Relaxed structures from a DFT study of an ordered alloy with Sb on 1 of 8 As sites in GaAs (F-43m); neutral Ga8As7Sb cell of symmetry F-43m, in shear on (111) along [11-2]

They can include metastable forms, forms that only their symmetry keeps from distorting, and reference structures, such as a clean host or a free molecule. Many lattices were held, and may come from another functional.

The crystal with its guest (Ga8As7Sb), relaxed in r2SCAN with the lattice free:
{"group": "F-43m", "cell": {"a": 11.462}, "sites": [["As", "4a", 0, 0, 0], ["As", "24g", 0.0001, 0.25, 0.25], ["Ga", "16e", 0.1247, 0.1247, 0.8753], ["Ga", "16e", 0.1295, 0.1295, 0.3705], ["Sb", "4b", 0, 0, 0.5]]}

The crystal with its guest (Ga8As7Sb), relaxed in r2SCAN with its shear strain held at 1.4% and its other strains free:
{"group": "Cm", "cell": {"a": 13.975, "b": 8.119, "c": 8.154, "beta": 125.53}, "sites": [["As", "2a", 0.375, 0.5, 0.6251], ["As", "2a", 0.3752, 0, 0.1253], ["As", "2a", 0.3752, 0, 0.6253], ["As", "4b", 0.1251, 0.2497, 0.125], ["As", "4b", 0.1252, 0.2498, 0.6255], ["Ga", "2a", 0.0041, 0, 0.995], ["Ga", "2a", 0.0043, 0, 0.5134], ["Ga", "2a", 0.4997, 0, 0.5002], ["Ga", "2a", 0.4998, 0, 0.999], ["Ga", "4b", 0.2454, 0.2409, 0.9953], ["Ga", "4b", 0.2501, 0.2493, 0.4999], ["Sb", "2a", 0.3751, 0.5, 0.1254]]}

The crystal with its guest (Ga8As7Sb), relaxed in r2SCAN with its shear strain held at 3.5% and its other strains free:
{"group": "Cm", "cell": {"a": 13.885, "b": 8.141, "c": 8.228, "beta": 125.97}, "sites": [["As", "2a", 0.3748, 0.5, 0.6251], ["As", "2a", 0.3755, 0, 0.6258], ["As", "2a", 0.3757, 0, 0.1259], ["As", "4b", 0.1252, 0.2496, 0.1252], ["As", "4b", 0.1254, 0.2497, 0.626], ["Ga", "2a", 0.0036, 0, 0.9941], ["Ga", "2a", 0.004, 0, 0.513], ["Ga", "2a", 0.4997, 0, 0.5001], ["Ga", "2a", 0.4998, 0, 0.9988], ["Ga", "4b", 0.2453, 0.2408, 0.995], ["Ga", "4b", 0.2498, 0.249, 0.4994], ["Sb", "2a", 0.3754, 0.5, 0.126]]}

The crystal with its guest (Ga8As7Sb), relaxed in r2SCAN with its shear strain held at 7% and its other strains free:
{"group": "Cm", "cell": {"a": 13.755, "b": 8.178, "c": 8.355, "beta": 126.82}, "sites": [["As", "2a", 0.3744, 0.5, 0.6247], ["As", "2a", 0.376, 0, 0.6263], ["As", "2a", 0.3766, 0, 0.127], ["As", "4b", 0.1255, 0.2493, 0.1253], ["As", "4b", 0.1259, 0.2495, 0.6269], ["Ga", "2a", 0.0027, 0, 0.9927], ["Ga", "2a", 0.0033, 0, 0.5125], ["Ga", "2a", 0.4997, 0, 0.9984], ["Ga", "2a", 0.4998, 0, 0.5003], ["Ga", "4b", 0.2452, 0.2405, 0.9949], ["Ga", "4b", 0.2491, 0.2485, 0.4986], ["Sb", "2a", 0.3761, 0.5, 0.1269]]}

The crystal with its guest (Ga8As7Sb), relaxed in r2SCAN with its shear strain held at 10.5% and its other strains free:
{"group": "Cm", "cell": {"a": 13.637, "b": 8.218, "c": 8.483, "beta": 127.74}, "sites": [["As", "2a", 0.3737, 0.5, 0.6242], ["As", "2a", 0.3763, 0, 0.6269], ["As", "2a", 0.3777, 0, 0.1281], ["As", "4b", 0.126, 0.249, 0.1254], ["As", "4b", 0.1262, 0.2492, 0.6277], ["Ga", "2a", 0.002, 0, 0.9913], ["Ga", "2a", 0.0024, 0, 0.5122], ["Ga", "2a", 0.4997, 0, 0.5005], ["Ga", "2a", 0.4998, 0, 0.9982], ["Ga", "4b", 0.2452, 0.2405, 0.9947], ["Ga", "4b", 0.2482, 0.2481, 0.4976], ["Sb", "2a", 0.3771, 0.5, 0.1279]]}

The crystal with its guest (Ga8As7Sb), relaxed in r2SCAN with its shear strain held at 14% and its other strains free:
{"group": "Cm", "cell": {"a": 13.537, "b": 8.258, "c": 8.613, "beta": 128.76}, "sites": [["As", "2a", 0.3733, 0.5, 0.624], ["As", "2a", 0.3768, 0, 0.6272], ["As", "2a", 0.3785, 0, 0.1289], ["As", "4b", 0.1265, 0.249, 0.1255], ["As", "4b", 0.1266, 0.2491, 0.6282], ["Ga", "2a", 0.0014, 0, 0.9906], ["Ga", "2a", 0.0017, 0, 0.5119], ["Ga", "2a", 0.4995, 0, 0.5004], ["Ga", "2a", 0.4995, 0, 0.9979], ["Ga", "4b", 0.2451, 0.2405, 0.9945], ["Ga", "4b", 0.2474, 0.2477, 0.4968], ["Sb", "2a", 0.3781, 0.5, 0.129]]}

The crystal with its guest (Ga8As7Sb), relaxed in r2SCAN with its shear strain held at 17.5% and its other strains free:
{"group": "Cm", "cell": {"a": 13.449, "b": 8.299, "c": 8.742, "beta": 129.83}, "sites": [["As", "2a", 0.3732, 0.5, 0.6238], ["As", "2a", 0.3774, 0, 0.6278], ["As", "2a", 0.3793, 0, 0.1297], ["As", "4b", 0.1269, 0.2489, 0.1258], ["As", "4b", 0.1272, 0.249, 0.6289], ["Ga", "2a", 0.0007, 0, 0.9898], ["Ga", "2a", 0.0011, 0, 0.5116], ["Ga", "2a", 0.4992, 0, 0.9976], ["Ga", "2a", 0.4993, 0, 0.5005], ["Ga", "4b", 0.2446, 0.2404, 0.994], ["Ga", "4b", 0.2468, 0.2474, 0.4962], ["Sb", "2a", 0.3787, 0.5, 0.1296]]}

The crystal with its guest (Ga8As7Sb), relaxed in r2SCAN with its shear strain held at 21% and its other strains free:
{"group": "Cm", "cell": {"a": 13.373, "b": 8.338, "c": 8.873, "beta": 130.94}, "sites": [["As", "2a", 0.3728, 0.5, 0.6232], ["As", "2a", 0.3781, 0, 0.6283], ["As", "2a", 0.3804, 0, 0.1307], ["As", "4b", 0.1274, 0.2488, 0.1261], ["As", "4b", 0.1279, 0.2489, 0.6298], ["Ga", "2a", 0.0003, 0, 0.5113], ["Ga", "2a", 0.4988, 0, 0.9969], ["Ga", "2a", 0.4992, 0, 0.5005], ["Ga", "2a", 0.4999, 0.5, 0.9885], ["Ga", "4b", 0.2442, 0.2402, 0.9939], ["Ga", "4b", 0.246, 0.2471, 0.4955], ["Sb", "2a", 0.3796, 0.5, 0.1304]]}

The crystal with its guest (Ga8As7Sb), relaxed in r2SCAN with its shear strain held at 24.5% and its other strains free:
{"group": "Cm", "cell": {"a": 13.305, "b": 8.373, "c": 9.001, "beta": 132.07}, "sites": [["As", "2a", 0.3718, 0.5, 0.6222], ["As", "2a", 0.3785, 0, 0.6288], ["As", "2a", 0.382, 0, 0.1323], ["As", "4b", 0.1283, 0.2487, 0.1266], ["As", "4b", 0.1285, 0.2488, 0.6306], ["Ga", "2a", 0.4984, 0, 0.9961], ["Ga", "2a", 0.4986, 0, 0.5005], ["Ga", "2a", 0.4991, 0.5, 0.9868], ["Ga", "2a", 0.4994, 0.5, 0.5111], ["Ga", "4b", 0.2441, 0.2399, 0.9937], ["Ga", "4b", 0.2445, 0.2465, 0.4942], ["Sb", "2a", 0.3814, 0.5, 0.1319]]}

The crystal with its guest (Ga8As7Sb), relaxed in r2SCAN with its shear strain held at 28% and its other strains free:
{"group": "Cm", "cell": {"a": 13.245, "b": 8.405, "c": 9.128, "beta": 133.24}, "sites": [["As", "2a", 0.3706, 0.5, 0.6208], ["As", "2a", 0.3791, 0, 0.6291], ["As", "2a", 0.3839, 0, 0.1342], ["As", "4b", 0.1292, 0.2486, 0.1271], ["As", "4b", 0.1293, 0.2486, 0.6317], ["Ga", "2a", 0.498, 0, 0.9952], ["Ga", "2a", 0.4981, 0.5, 0.9846], ["Ga", "2a", 0.4981, 0, 0.5006], ["Ga", "2a", 0.4983, 0.5, 0.5114], ["Ga", "4b", 0.2427, 0.2458, 0.4925], ["Ga", "4b", 0.244, 0.2399, 0.9937], ["Sb", "2a", 0.3835, 0.5, 0.1339]]}

The crystal with its guest (Ga8As7Sb), relaxed in r2SCAN with its shear strain held at 35% and its other strains free:
{"group": "Cm", "cell": {"a": 13.112, "b": 8.466, "c": 9.19, "beta": 134.36}, "sites": [["As", "2a", 0.2498, 0.5, 0.8826], ["As", "2a", 0.2499, 0, 0.8685], ["As", "2a", 0.2499, 0.5, 0.3615], ["As", "4b", 0.0028, 0.2517, 0.3714], ["As", "4b", 0.4971, 0.2517, 0.8656], ["Ga", "2a", 0.0038, 0, 0.5069], ["Ga", "2a", 0.0166, 0.5, 0.5212], ["Ga", "2a", 0.4836, 0.5, 0.9882], ["Ga", "2a", 0.4962, 0, 0.9991], ["Ga", "4b", 0.25, 0.2439, 0.0115], ["Ga", "4b", 0.2502, 0.2607, 0.507], ["Sb", "2a", 0.2498, 0, 0.361]]}

The crystal with its guest (Ga8As7Sb), relaxed in r2SCAN with its shear strain held at 42% and its other strains free:
{"group": "Cm", "cell": {"a": 12.968, "b": 8.461, "c": 8.781, "beta": 131.92}, "sites": [["As", "2a", 0.2495, 0.5, 0.8878], ["As", "2a", 0.2496, 0, 0.8648], ["As", "2a", 0.2498, 0.5, 0.3566], ["As", "4b", 0.0046, 0.2519, 0.3701], ["As", "4b", 0.4947, 0.2517, 0.8601], ["Ga", "2a", 0.0051, 0, 0.511], ["Ga", "2a", 0.0223, 0.5, 0.5302], ["Ga", "2a", 0.4785, 0.5, 0.9861], ["Ga", "2a", 0.4958, 0, 0.002], ["Ga", "4b", 0.2501, 0.2408, 0.0188], ["Ga", "4b", 0.2509, 0.2593, 0.5083], ["Sb", "2a", 0.2488, 0, 0.3472]]}

The crystal with its guest (Ga8As7Sb), relaxed in r2SCAN with its shear strain held at 45.5% and its other strains free:
{"group": "Cm", "cell": {"a": 12.972, "b": 8.343, "c": 8.64, "beta": 130.72}, "sites": [["As", "2a", 0.2489, 0.5, 0.3462], ["As", "2a", 0.2494, 0, 0.8569], ["As", "2a", 0.2506, 0.5, 0.9081], ["As", "4b", 0.011, 0.2542, 0.3751], ["As", "4b", 0.4878, 0.2534, 0.8488], ["Ga", "2a", 0.0057, 0, 0.5135], ["Ga", "2a", 0.0345, 0.5, 0.5496], ["Ga", "2a", 0.4685, 0.5, 0.9813], ["Ga", "2a", 0.4945, 0, 0.0005], ["Ga", "4b", 0.2507, 0.2577, 0.5045], ["Ga", "4b", 0.2514, 0.2302, 0.0327], ["Sb", "2a", 0.2463, 0, 0.3216]]}

The crystal with its guest (Ga8As7Sb), relaxed in r2SCAN with its shear strain held at 31.5% and its other strains free:
{"group": "Cm", "cell": {"a": 13.191, "b": 8.435, "c": 9.252, "beta": 134.43}, "sites": [["As", "2a", 0.369, 0.5, 0.619], ["As", "2a", 0.38, 0, 0.63], ["As", "2a", 0.3863, 0, 0.1364], ["As", "4b", 0.1301, 0.2485, 0.1275], ["As", "4b", 0.1304, 0.2485, 0.6331], ["Ga", "2a", 0.4966, 0.5, 0.9817], ["Ga", "2a", 0.4971, 0.5, 0.5119], ["Ga", "2a", 0.4975, 0, 0.994], ["Ga", "2a", 0.4975, 0, 0.5009], ["Ga", "4b", 0.2407, 0.245, 0.4906], ["Ga", "4b", 0.2437, 0.2395, 0.9937], ["Sb", "2a", 0.386, 0.5, 0.1362]]}

The crystal with its guest (Ga8As7Sb), relaxed in r2SCAN with its shear strain held at 38.5% and its other strains free:
{"group": "Cm", "cell": {"a": 13.038, "b": 8.471, "c": 8.983, "beta": 133.15}, "sites": [["As", "2a", 0.2495, 0.5, 0.8843], ["As", "2a", 0.2496, 0, 0.8668], ["As", "2a", 0.2497, 0.5, 0.359], ["As", "4b", 0.0036, 0.2515, 0.3706], ["As", "4b", 0.4963, 0.2516, 0.8636], ["Ga", "2a", 0.0041, 0, 0.5086], ["Ga", "2a", 0.019, 0.5, 0.5247], ["Ga", "2a", 0.4813, 0.5, 0.9873], ["Ga", "2a", 0.4958, 0, 0.0005], ["Ga", "4b", 0.2501, 0.2428, 0.0148], ["Ga", "4b", 0.2509, 0.2599, 0.5081], ["Sb", "2a", 0.2494, 0, 0.3546]]}

The crystal with its guest (Ga8As7Sb), relaxed in PBEsol with the lattice free:
{"group": "F-43m", "cell": {"a": 11.442}, "sites": [["As", "4d", 0.25, 0.25, 0.75], ["As", "24f", 0, 0, 0.25], ["Ga", "16e", 0.1205, 0.1205, 0.1205], ["Ga", "16e", 0.1253, 0.1253, 0.6253], ["Sb", "4c", 0.25, 0.25, 0.25]]}

The crystal with its guest (Ga8As7Sb), relaxed in PBEsol with its shear strain held at 1.4% and its other strains free:
{"group": "Cm", "cell": {"a": 13.951, "b": 8.105, "c": 8.14, "beta": 125.54}, "sites": [["As", "2a", 0.3749, 0.5, 0.6251], ["As", "2a", 0.3752, 0, 0.6253], ["As", "2a", 0.3753, 0, 0.1254], ["As", "4b", 0.1251, 0.2499, 0.1251], ["As", "4b", 0.1252, 0.25, 0.6254], ["Ga", "2a", 0.0043, 0, 0.995], ["Ga", "2a", 0.0043, 0, 0.5135], ["Ga", "2a", 0.4997, 0, 0.5002], ["Ga", "2a", 0.4997, 0, 0.9989], ["Ga", "4b", 0.2454, 0.2409, 0.9952], ["Ga", "4b", 0.2501, 0.2493, 0.4999], ["Sb", "2a", 0.3752, 0.5, 0.1254]]}

The crystal with its guest (Ga8As7Sb), relaxed in PBEsol with its shear strain held at 3.5% and its other strains free:
{"group": "Cm", "cell": {"a": 13.862, "b": 8.128, "c": 8.214, "beta": 125.98}, "sites": [["As", "2a", 0.3747, 0.5, 0.6251], ["As", "2a", 0.3754, 0, 0.6257], ["As", "2a", 0.3757, 0, 0.126], ["As", "4b", 0.1253, 0.2498, 0.1253], ["As", "4b", 0.1254, 0.2499, 0.6259], ["Ga", "2a", 0.0038, 0, 0.9942], ["Ga", "2a", 0.004, 0, 0.5132], ["Ga", "2a", 0.4996, 0, 0.5], ["Ga", "2a", 0.4996, 0, 0.9987], ["Ga", "4b", 0.2453, 0.2408, 0.9949], ["Ga", "4b", 0.2497, 0.2491, 0.4993], ["Sb", "2a", 0.3757, 0.5, 0.1262]]}

The crystal with its guest (Ga8As7Sb), relaxed in PBEsol with its shear strain held at 7% and its other strains free:
{"group": "Cm", "cell": {"a": 13.729, "b": 8.166, "c": 8.34, "beta": 126.82}, "sites": [["As", "2a", 0.3743, 0.5, 0.6248], ["As", "2a", 0.3758, 0, 0.6263], ["As", "2a", 0.3766, 0, 0.127], ["As", "4b", 0.1257, 0.2495, 0.1254], ["As", "4b", 0.1258, 0.2497, 0.6268], ["Ga", "2a", 0.003, 0, 0.9928], ["Ga", "2a", 0.0034, 0, 0.513], ["Ga", "2a", 0.4995, 0, 0.5], ["Ga", "2a", 0.4995, 0, 0.9982], ["Ga", "4b", 0.2452, 0.2407, 0.9946], ["Ga", "4b", 0.2489, 0.2486, 0.4984], ["Sb", "2a", 0.3765, 0.5, 0.1276]]}

The crystal with its guest (Ga8As7Sb), relaxed in PBEsol with its shear strain held at 10.5% and its other strains free:
{"group": "Cm", "cell": {"a": 13.612, "b": 8.206, "c": 8.467, "beta": 127.76}, "sites": [["As", "2a", 0.3736, 0.5, 0.6242], ["As", "2a", 0.3763, 0, 0.6268], ["As", "2a", 0.3777, 0, 0.1282], ["As", "4b", 0.126, 0.2493, 0.1254], ["As", "4b", 0.1263, 0.2495, 0.6277], ["Ga", "2a", 0.0022, 0, 0.9914], ["Ga", "2a", 0.0027, 0, 0.5127], ["Ga", "2a", 0.4995, 0, 0.998], ["Ga", "2a", 0.4995, 0, 0.5002], ["Ga", "4b", 0.2452, 0.2407, 0.9946], ["Ga", "4b", 0.248, 0.2481, 0.4973], ["Sb", "2a", 0.3774, 0.5, 0.1285]]}

The crystal with its guest (Ga8As7Sb), relaxed in PBEsol with its shear strain held at 14% and its other strains free:
{"group": "Cm", "cell": {"a": 13.507, "b": 8.248, "c": 8.594, "beta": 128.77}, "sites": [["As", "2a", 0.373, 0.5, 0.6234], ["As", "2a", 0.3769, 0, 0.6274], ["As", "2a", 0.3788, 0, 0.1294], ["As", "4b", 0.1265, 0.2491, 0.1256], ["As", "4b", 0.1268, 0.2492, 0.6286], ["Ga", "2a", 0.0014, 0, 0.9898], ["Ga", "2a", 0.0019, 0, 0.5123], ["Ga", "2a", 0.4993, 0, 0.9976], ["Ga", "2a", 0.4995, 0, 0.5005], ["Ga", "4b", 0.2451, 0.2405, 0.9945], ["Ga", "4b", 0.2471, 0.2475, 0.4964], ["Sb", "2a", 0.3784, 0.5, 0.1293]]}

The crystal with its guest (Ga8As7Sb), relaxed in PBEsol with its shear strain held at 17.5% and its other strains free:
{"group": "Cm", "cell": {"a": 13.416, "b": 8.288, "c": 8.721, "beta": 129.85}, "sites": [["As", "2a", 0.3721, 0.5, 0.6226], ["As", "2a", 0.3775, 0, 0.6279], ["As", "2a", 0.3801, 0, 0.1305], ["As", "4b", 0.1271, 0.2489, 0.1258], ["As", "4b", 0.1274, 0.2491, 0.6294], ["Ga", "2a", 0.0005, 0, 0.9884], ["Ga", "2a", 0.001, 0, 0.5123], ["Ga", "2a", 0.4992, 0, 0.9971], ["Ga", "2a", 0.4993, 0, 0.5005], ["Ga", "4b", 0.2449, 0.2403, 0.9943], ["Ga", "4b", 0.246, 0.247, 0.4955], ["Sb", "2a", 0.3796, 0.5, 0.1305]]}

The crystal with its guest (Ga8As7Sb), relaxed in PBEsol with its shear strain held at 21% and its other strains free:
{"group": "Cm", "cell": {"a": 13.333, "b": 8.325, "c": 8.847, "beta": 130.96}, "sites": [["As", "2a", 0.371, 0.5, 0.6214], ["As", "2a", 0.3781, 0, 0.6285], ["As", "2a", 0.3817, 0, 0.1322], ["As", "4b", 0.1278, 0.2488, 0.1262], ["As", "4b", 0.1281, 0.249, 0.6303], ["Ga", "2a", 0.0002, 0, 0.5124], ["Ga", "2a", 0.4988, 0, 0.5005], ["Ga", "2a", 0.4989, 0, 0.9966], ["Ga", "2a", 0.4997, 0.5, 0.9867], ["Ga", "4b", 0.2446, 0.2463, 0.4941], ["Ga", "4b", 0.2448, 0.2402, 0.9942], ["Sb", "2a", 0.3813, 0.5, 0.132]]}

The crystal with its guest (Ga8As7Sb), relaxed in PBEsol with its shear strain held at 28% and its other strains free:
{"group": "Cm", "cell": {"a": 13.187, "b": 8.392, "c": 9.09, "beta": 133.28}, "sites": [["As", "2a", 0.3674, 0.5, 0.6177], ["As", "2a", 0.3794, 0, 0.6296], ["As", "2a", 0.3859, 0, 0.1361], ["As", "4b", 0.1298, 0.2486, 0.1272], ["As", "4b", 0.1298, 0.2487, 0.6327], ["Ga", "2a", 0.4975, 0.5, 0.9813], ["Ga", "2a", 0.4976, 0, 0.5008], ["Ga", "2a", 0.4978, 0.5, 0.5137], ["Ga", "2a", 0.4978, 0, 0.9944], ["Ga", "4b", 0.2404, 0.2444, 0.4903], ["Ga", "4b", 0.2448, 0.24, 0.9944], ["Sb", "2a", 0.387, 0.5, 0.1374]]}

The crystal with its guest (Ga8As7Sb), relaxed in PBEsol with its shear strain held at 31.5% and its other strains free:
{"group": "Cm", "cell": {"a": 13.12, "b": 8.419, "c": 9.209, "beta": 134.46}, "sites": [["As", "2a", 0.3637, 0.5, 0.614], ["As", "2a", 0.3806, 0, 0.6306], ["As", "2a", 0.3892, 0, 0.139], ["As", "4b", 0.131, 0.2483, 0.6346], ["As", "4b", 0.131, 0.2483, 0.1276], ["Ga", "2a", 0.4958, 0.5, 0.5147], ["Ga", "2a", 0.4959, 0.5, 0.9772], ["Ga", "2a", 0.4973, 0, 0.993], ["Ga", "2a", 0.4973, 0, 0.5011], ["Ga", "4b", 0.2371, 0.2426, 0.4871], ["Ga", "4b", 0.2452, 0.2399, 0.995], ["Sb", "2a", 0.3918, 0.5, 0.1421]]}

The crystal with its guest (Ga8As7Sb), relaxed in PBEsol with its shear strain held at 24.5% and its other strains free:
{"group": "Cm", "cell": {"a": 13.258, "b": 8.358, "c": 8.97, "beta": 132.11}, "sites": [["As", "2a", 0.3695, 0.5, 0.6199], ["As", "2a", 0.3784, 0, 0.6286], ["As", "2a", 0.3837, 0, 0.1339], ["As", "4b", 0.1285, 0.2487, 0.1264], ["As", "4b", 0.129, 0.249, 0.6316], ["Ga", "2a", 0.4982, 0, 0.5005], ["Ga", "2a", 0.4982, 0, 0.9952], ["Ga", "2a", 0.4985, 0.5, 0.9843], ["Ga", "2a", 0.4994, 0.5, 0.5135], ["Ga", "4b", 0.2426, 0.2456, 0.4922], ["Ga", "4b", 0.2449, 0.2401, 0.9944], ["Sb", "2a", 0.384, 0.5, 0.1349]]}

The crystal with its guest (Ga8As7Sb), relaxed in RPBE with the lattice free:
{"group": "F-43m", "cell": {"a": 11.738}, "sites": [["As", "4c", 0.25, 0.25, 0.25], ["As", "24f", 0, 0, 0.2498], ["Ga", "16e", 0.1206, 0.1206, 0.8794], ["Ga", "16e", 0.1253, 0.1253, 0.3747], ["Sb", "4d", 0.25, 0.25, 0.75]]}

The crystal with its guest (Ga8As7Sb), relaxed in RPBE with its shear strain held at 1.4% and its other strains free:
{"group": "Cm", "cell": {"a": 14.313, "b": 8.315, "c": 8.351, "beta": 125.53}, "sites": [["As", "2a", 0.375, 0, 0.1251], ["As", "2a", 0.3751, 0, 0.6252], ["As", "2a", 0.3752, 0.5, 0.6253], ["As", "4b", 0.1251, 0.2497, 0.1249], ["As", "4b", 0.1251, 0.2497, 0.6256], ["Ga", "2a", 0.0041, 0, 0.9952], ["Ga", "2a", 0.0042, 0, 0.5129], ["Ga", "2a", 0.4996, 0, 0.5002], ["Ga", "2a", 0.4997, 0, 0.9989], ["Ga", "4b", 0.2456, 0.2412, 0.9955], ["Ga", "4b", 0.2501, 0.2493, 0.5], ["Sb", "2a", 0.3752, 0.5, 0.1254]]}

The crystal with its guest (Ga8As7Sb), relaxed in RPBE with its shear strain held at 3.5% and its other strains free:
{"group": "Cm", "cell": {"a": 14.226, "b": 8.333, "c": 8.429, "beta": 125.98}, "sites": [["As", "2a", 0.375, 0.5, 0.6253], ["As", "2a", 0.3753, 0, 0.6256], ["As", "2a", 0.3755, 0, 0.1256], ["As", "4b", 0.1253, 0.2496, 0.1249], ["As", "4b", 0.1254, 0.2497, 0.6261], ["Ga", "2a", 0.0037, 0, 0.9944], ["Ga", "2a", 0.0038, 0, 0.5127], ["Ga", "2a", 0.4995, 0, 0.5001], ["Ga", "2a", 0.4996, 0, 0.9986], ["Ga", "4b", 0.2455, 0.2412, 0.9952], ["Ga", "4b", 0.2497, 0.249, 0.4994], ["Sb", "2a", 0.3757, 0.5, 0.1262]]}

The crystal with its guest (Ga8As7Sb), relaxed in RPBE with its shear strain held at 7% and its other strains free:
{"group": "Cm", "cell": {"a": 14.089, "b": 8.37, "c": 8.56, "beta": 126.79}, "sites": [["As", "2a", 0.3746, 0.5, 0.625], ["As", "2a", 0.3757, 0, 0.6261], ["As", "2a", 0.3762, 0, 0.1265], ["As", "4b", 0.1256, 0.2494, 0.1251], ["As", "4b", 0.1257, 0.2495, 0.6269], ["Ga", "2a", 0.003, 0, 0.9931], ["Ga", "2a", 0.0034, 0, 0.5125], ["Ga", "2a", 0.4994, 0, 0.5001], ["Ga", "2a", 0.4996, 0, 0.9982], ["Ga", "4b", 0.2454, 0.2411, 0.9949], ["Ga", "4b", 0.249, 0.2487, 0.4986], ["Sb", "2a", 0.3765, 0.5, 0.1274]]}

The crystal with its guest (Ga8As7Sb), relaxed in RPBE with its shear strain held at 10.5% and its other strains free:
{"group": "Cm", "cell": {"a": 13.97, "b": 8.41, "c": 8.692, "beta": 127.72}, "sites": [["As", "2a", 0.3743, 0.5, 0.6248], ["As", "2a", 0.3761, 0, 0.6266], ["As", "2a", 0.377, 0, 0.1273], ["As", "4b", 0.126, 0.2492, 0.1252], ["As", "4b", 0.1261, 0.2494, 0.6276], ["Ga", "2a", 0.0024, 0, 0.9921], ["Ga", "2a", 0.0027, 0, 0.5122], ["Ga", "2a", 0.4993, 0, 0.5001], ["Ga", "2a", 0.4995, 0, 0.998], ["Ga", "4b", 0.2453, 0.241, 0.9947], ["Ga", "4b", 0.2484, 0.2483, 0.4979], ["Sb", "2a", 0.3772, 0.5, 0.1281]]}

The crystal with its guest (Ga8As7Sb), relaxed in RPBE with its shear strain held at 14% and its other strains free:
{"group": "Cm", "cell": {"a": 13.87, "b": 8.448, "c": 8.826, "beta": 128.73}, "sites": [["As", "2a", 0.3739, 0.5, 0.6245], ["As", "2a", 0.3766, 0, 0.6271], ["As", "2a", 0.3779, 0, 0.1282], ["As", "4b", 0.1264, 0.2491, 0.1254], ["As", "4b", 0.1265, 0.2493, 0.6282], ["Ga", "2a", 0.0017, 0, 0.9911], ["Ga", "2a", 0.002, 0, 0.5118], ["Ga", "2a", 0.4991, 0, 0.5001], ["Ga", "2a", 0.4994, 0, 0.9978], ["Ga", "4b", 0.2451, 0.2408, 0.9944], ["Ga", "4b", 0.2476, 0.248, 0.4972], ["Sb", "2a", 0.378, 0.5, 0.1289]]}

The crystal with its guest (Ga8As7Sb), relaxed in RPBE with its shear strain held at 17.5% and its other strains free:
{"group": "Cm", "cell": {"a": 13.783, "b": 8.487, "c": 8.961, "beta": 129.79}, "sites": [["As", "2a", 0.3734, 0.5, 0.6239], ["As", "2a", 0.3772, 0, 0.6277], ["As", "2a", 0.3789, 0, 0.1293], ["As", "4b", 0.1269, 0.249, 0.1257], ["As", "4b", 0.127, 0.2491, 0.6289], ["Ga", "2a", 0.001, 0, 0.9899], ["Ga", "2a", 0.0012, 0, 0.5114], ["Ga", "2a", 0.4991, 0, 0.5003], ["Ga", "2a", 0.4992, 0, 0.9975], ["Ga", "4b", 0.2448, 0.2406, 0.9942], ["Ga", "4b", 0.2468, 0.2475, 0.4965], ["Sb", "2a", 0.3789, 0.5, 0.1297]]}

The crystal with its guest (Ga8As7Sb), relaxed in RPBE with its shear strain held at 21% and its other strains free:
{"group": "Cm", "cell": {"a": 13.711, "b": 8.525, "c": 9.098, "beta": 130.9}, "sites": [["As", "2a", 0.3727, 0.5, 0.623], ["As", "2a", 0.3779, 0, 0.6283], ["As", "2a", 0.3802, 0, 0.1306], ["As", "4b", 0.1275, 0.2488, 0.1259], ["As", "4b", 0.1276, 0.2489, 0.6297], ["Ga", "2a", 0, 0, 0.9884], ["Ga", "2a", 0.0002, 0, 0.5112], ["Ga", "2a", 0.499, 0, 0.9971], ["Ga", "2a", 0.499, 0, 0.5006], ["Ga", "4b", 0.2445, 0.2404, 0.994], ["Ga", "4b", 0.2458, 0.2469, 0.4954], ["Sb", "2a", 0.3801, 0.5, 0.1308]]}

The crystal with its guest (Ga8As7Sb), relaxed in RPBE with its shear strain held at 24.5% and its other strains free:
{"group": "Cm", "cell": {"a": 13.645, "b": 8.56, "c": 9.232, "beta": 132.03}, "sites": [["As", "2a", 0.3718, 0.5, 0.6221], ["As", "2a", 0.3785, 0, 0.6288], ["As", "2a", 0.3816, 0, 0.1319], ["As", "4b", 0.1282, 0.2487, 0.1263], ["As", "4b", 0.1283, 0.2488, 0.6305], ["Ga", "2a", 0.4986, 0, 0.9965], ["Ga", "2a", 0.4987, 0, 0.5006], ["Ga", "2a", 0.4992, 0.5, 0.9869], ["Ga", "2a", 0.4993, 0.5, 0.5112], ["Ga", "4b", 0.2444, 0.2403, 0.9938], ["Ga", "4b", 0.2445, 0.2464, 0.4943], ["Sb", "2a", 0.3817, 0.5, 0.1323]]}

The crystal with its guest (Ga8As7Sb), relaxed in RPBE with its shear strain held at 28% and its other strains free:
{"group": "Cm", "cell": {"a": 13.588, "b": 8.592, "c": 9.364, "beta": 133.21}, "sites": [["As", "2a", 0.3707, 0.5, 0.6209], ["As", "2a", 0.379, 0, 0.6292], ["As", "2a", 0.3831, 0, 0.1334], ["As", "4b", 0.1291, 0.2487, 0.1268], ["As", "4b", 0.1291, 0.2488, 0.6316], ["Ga", "2a", 0.498, 0, 0.5005], ["Ga", "2a", 0.498, 0, 0.9955], ["Ga", "2a", 0.4984, 0.5, 0.5116], ["Ga", "2a", 0.4985, 0.5, 0.9848], ["Ga", "4b", 0.2428, 0.2458, 0.4927], ["Ga", "4b", 0.2442, 0.2404, 0.9938], ["Sb", "2a", 0.384, 0.5, 0.1344]]}

The crystal with its guest (Ga8As7Sb), relaxed in RPBE with its shear strain held at 31.5% and its other strains free:
{"group": "Cm", "cell": {"a": 13.536, "b": 8.62, "c": 9.492, "beta": 134.41}, "sites": [["As", "2a", 0.3689, 0.5, 0.6189], ["As", "2a", 0.3797, 0, 0.6298], ["As", "2a", 0.3851, 0, 0.1352], ["As", "4b", 0.1301, 0.2488, 0.633], ["As", "4b", 0.1301, 0.2488, 0.1273], ["Ga", "2a", 0.4971, 0, 0.5004], ["Ga", "2a", 0.4973, 0, 0.9941], ["Ga", "2a", 0.4974, 0.5, 0.9818], ["Ga", "2a", 0.4974, 0.5, 0.5128], ["Ga", "4b", 0.2404, 0.2448, 0.4904], ["Ga", "4b", 0.2441, 0.2405, 0.994], ["Sb", "2a", 0.3876, 0.5, 0.1376]]}
